Relaxed surfaces of In3SbTe3 (Cm)

Miller indices refer to the conventional cell with roughly a = 14.8 Å, b = 4.4 Å, c = 7.7 Å, beta = 100.0°. A slab's termination, or an adsorbate's site, needn't be the most stable one. Unless it was free, the lattice is the bulk crystal's, which may come from another functional.

A (010) slab (15 In, 5 Sb and 15 Te atoms), relaxed in r2SCAN+rVV10:
35
Lattice="7.7408 0 0 -2.5281 14.6215 0 0 0 23.2388" pbc="T T F"
Te -0.211 2.452 6.403
Sb 5.437 6.286 6.777
Te 0.119 13.599 6.952
Te 2.318 9.848 7.188
In 0.234 0.054 7.58
In 5.456 3.661 7.673
In 3.023 7.289 7.676
In -1.232 7.304 9.233
Te -1.057 10.037 9.236
In 3.988 10.474 9.337
In 1.229 14.402 9.34
Te 3.559 2.632 9.447
Te 1.284 5.891 9.407
Sb 3.822 13.349 9.378
Te 0.114 2.588 11.619
In 5.24 3.444 11.619
Sb 5.298 6.268 11.619
In 2.613 7.109 11.619
Te 2.326 9.904 11.619
Te -0.044 13.273 11.619
In 5.101 14.46 11.619
Te 3.559 2.632 13.792
Te 1.284 5.891 13.832
In 3.988 10.474 13.901
Sb 3.822 13.349 13.86
In 1.229 14.402 13.899
In -1.232 7.304 14.006
Te -1.057 10.037 14.003
In 5.456 3.661 15.565
In 3.023 7.289 15.563
In 0.234 0.054 15.659
Te 2.318 9.848 16.051
Te 0.119 13.599 16.287
Sb 5.437 6.286 16.462
Te -0.211 2.452 16.836
